Relaxed crystal structures

Y2ZrBeB5 (P-6m2), relaxed in r2SCAN:
{"group": "P-6m2", "cell": {"a": 3.309, "c": 11.416}, "sites": [["Zr", "1a", 0, 0, 0], ["Y", "2g", 0, 0, 0.3224], ["B", "2h", "1/3", "2/3", 0.1522], ["B", "2i", "2/3", "1/3", 0.1515], ["Be", "1d", "1/3", "2/3", 0.5], ["B", "1f", "2/3", "1/3", 0.5]]}

YScZrB6 (P6mm), relaxed in r2SCAN:
{"group": "P6mm", "cell": {"a": 3.194, "c": 10.984}, "sites": [["Y", "1a", 0, 0, 0], ["Zr", "1a", 0, 0, 0.3398], ["Sc", "1a", 0, 0, 0.6628], ["B", "2b", "1/3", "2/3", 0.18], ["B", "2b", "1/3", "2/3", 0.5014], ["B", "2b", "1/3", "2/3", 0.8201]]}

YScZr2N4 (R-3m), relaxed in r2SCAN:
{"group": "R-3m", "cell": {"a": 3.269, "c": 32.242}, "sites": [["Y", "3a", 0, 0, 0], ["Sc", "3b", 0, 0, 0.5], ["Zr", "6c", 0, 0, 0.2475], ["N", "6c", 0, 0, 0.1261], ["N", "6c", 0, 0, 0.3796]]}

YSc2ZrTiN5 (R3m), relaxed in r2SCAN:
{"group": "R3m", "cell": {"a": 3.202, "c": 39.474}, "sites": [["Y", "3a", 0, 0, 0], ["Sc", "3a", 0, 0, 0.2038], ["Zr", "3a", 0, 0, 0.4047], ["Ti", "3a", 0, 0, 0.6001], ["Sc", "3a", 0, 0, 0.8055], ["N", "3a", 0, 0, 0.1045], ["N", "3a", 0, 0, 0.2959], ["N", "3a", 0, 0, 0.504], ["N", "3a", 0, 0, 0.7055], ["N", "3a", 0, 0, 0.9033]]}

YSc2Zr2N5 (R-3m), relaxed in r2SCAN:
{"group": "R-3m", "cell": {"a": 3.253, "c": 40.064}, "sites": [["Y", "3a", 0, 0, 0], ["Sc", "6c", 0, 0, 0.1983], ["Zr", "6c", 0, 0, 0.4026], ["N", "6c", 0, 0, 0.1017], ["N", "6c", 0, 0, 0.296], ["N", "3b", 0, 0, 0.5]]}

Y2Sc2Zr2BeB11 (P-6m2), relaxed in r2SCAN:
{"group": "P-6m2", "cell": {"a": 3.23, "c": 22.016}, "sites": [["Y", "2g", 0, 0, 0.0881], ["Zr", "2g", 0, 0, 0.2573], ["Sc", "2g", 0, 0, 0.4176], ["B", "1c", "1/3", "2/3", 0], ["B", "1e", "2/3", "1/3", 0], ["B", "2h", "1/3", "2/3", 0.178], ["B", "2i", "2/3", "1/3", 0.178], ["B", "2h", "1/3", "2/3", 0.3381], ["B", "2i", "2/3", "1/3", 0.3372], ["Be", "1d", "1/3", "2/3", 0.5], ["B", "1f", "2/3", "1/3", 0.5]]}

Y2Sc2Zr2BeB11 (Pm), no spin, relaxed in r2SCAN:
{"group": "Pm", "cell": {"a": 5.615, "b": 3.213, "c": 11.03, "beta": 90.03}, "sites": [["Y", "1a", 0, 0, 0], ["Y", "1b", 0.5077, 0.5, 0.001], ["Zr", "1a", 0.0043, 0, 0.337], ["Zr", "1b", 0.504, 0.5, 0.3373], ["Sc", "1a", -0.0003, 0, 0.6577], ["Sc", "1b", 0.5093, 0.5, 0.6571], ["B", "1a", 0.3359, 0, 0.178], ["B", "1a", 0.6712, 0, 0.1786], ["B", "1b", 0.8378, 0.5, 0.1789], ["B", "1b", 0.171, 0.5, 0.1787], ["B", "1a", 0.3362, 0, 0.4987], ["B", "1a", 0.6716, 0, 0.4972], ["B", "1b", 0.8382, 0.5, 0.4971], ["B", "1b", 0.1714, 0.5, 0.4967], ["Be", "1a", 0.34, 0, 0.818], ["B", "1a", 0.6838, 0, 0.8167], ["B", "1b", 0.8381, 0.5, 0.8172], ["B", "1b", 0.1484, 0.5, 0.8176]]}

Y2Sc2Zr2BeB11 (Pm), relaxed in r2SCAN:
{"group": "Pm", "cell": {"a": 5.62, "b": 3.229, "c": 10.967, "beta": 90.01}, "sites": [["Y", "1a", 0, 0, 0], ["Y", "1b", 0.5072, 0.5, 0.9978], ["Zr", "1a", 0.0008, 0, 0.3408], ["Zr", "1b", 0.5061, 0.5, 0.3415], ["Sc", "1a", 0.0037, 0, 0.6628], ["Sc", "1b", 0.5033, 0.5, 0.6633], ["Be", "1a", 0.3373, 0, 0.1804], ["B", "1a", 0.6806, 0, 0.1819], ["B", "1b", 0.8381, 0.5, 0.1819], ["B", "1b", 0.1539, 0.5, 0.1833], ["B", "1a", 0.3361, 0, 0.5005], ["B", "1a", 0.6699, 0, 0.5018], ["B", "1b", 0.8375, 0.5, 0.5016], ["B", "1b", 0.1704, 0.5, 0.5024], ["B", "1a", 0.3355, 0, 0.8206], ["B", "1a", 0.671, 0, 0.82], ["B", "1b", 0.8379, 0.5, 0.8195], ["B", "1b", 0.17, 0.5, 0.8198]]}

YSc2Zr2N5 (C2/m), relaxed in r2SCAN:
{"group": "C2/m", "cell": {"a": 10.845, "b": 3.259, "c": 7.987, "beta": 119.66}, "sites": [["Y", "2a", 0, 0, 0], ["Zr", "4i", 0.1954, 0, 0.7914], ["Sc", "4i", 0.3976, 0, 0.5976], ["N", "4i", 0.7935, 0, 0.6918], ["N", "2c", 0, 0, 0.5], ["N", "4i", 0.3938, 0, 0.1057]]}

YSc2Zr2N5 (C2/m), relaxed in r2SCAN:
{"group": "C2/m", "cell": {"a": 10.303, "b": 4.619, "c": 7.273, "beta": 134.89}, "sites": [["Y", "2a", 0, 0, 0], ["Zr", "4i", 0.4013, 0, 0.2019], ["Sc", "4i", 0.1976, 0, 0.5966], ["N", "4i", 0.3094, 0, 0.4108], ["N", "4i", 0.1025, 0, 0.7937], ["N", "2b", 0, 0.5, 0]]}

YSc2Zr2N5 (R3m), relaxed in r2SCAN:
{"group": "R3m", "cell": {"a": 3.256, "c": 40.027}, "sites": [["Y", "3a", 0, 0, 0], ["Zr", "3a", 0, 0, 0.2001], ["Zr", "3a", 0, 0, 0.403], ["Sc", "3a", 0, 0, 0.5992], ["Sc", "3a", 0, 0, 0.8016], ["N", "3a", 0, 0, 0.1023], ["N", "3a", 0, 0, 0.2972], ["N", "3a", 0, 0, 0.501], ["N", "3a", 0, 0, 0.7045], ["N", "3a", 0, 0, 0.8989]]}
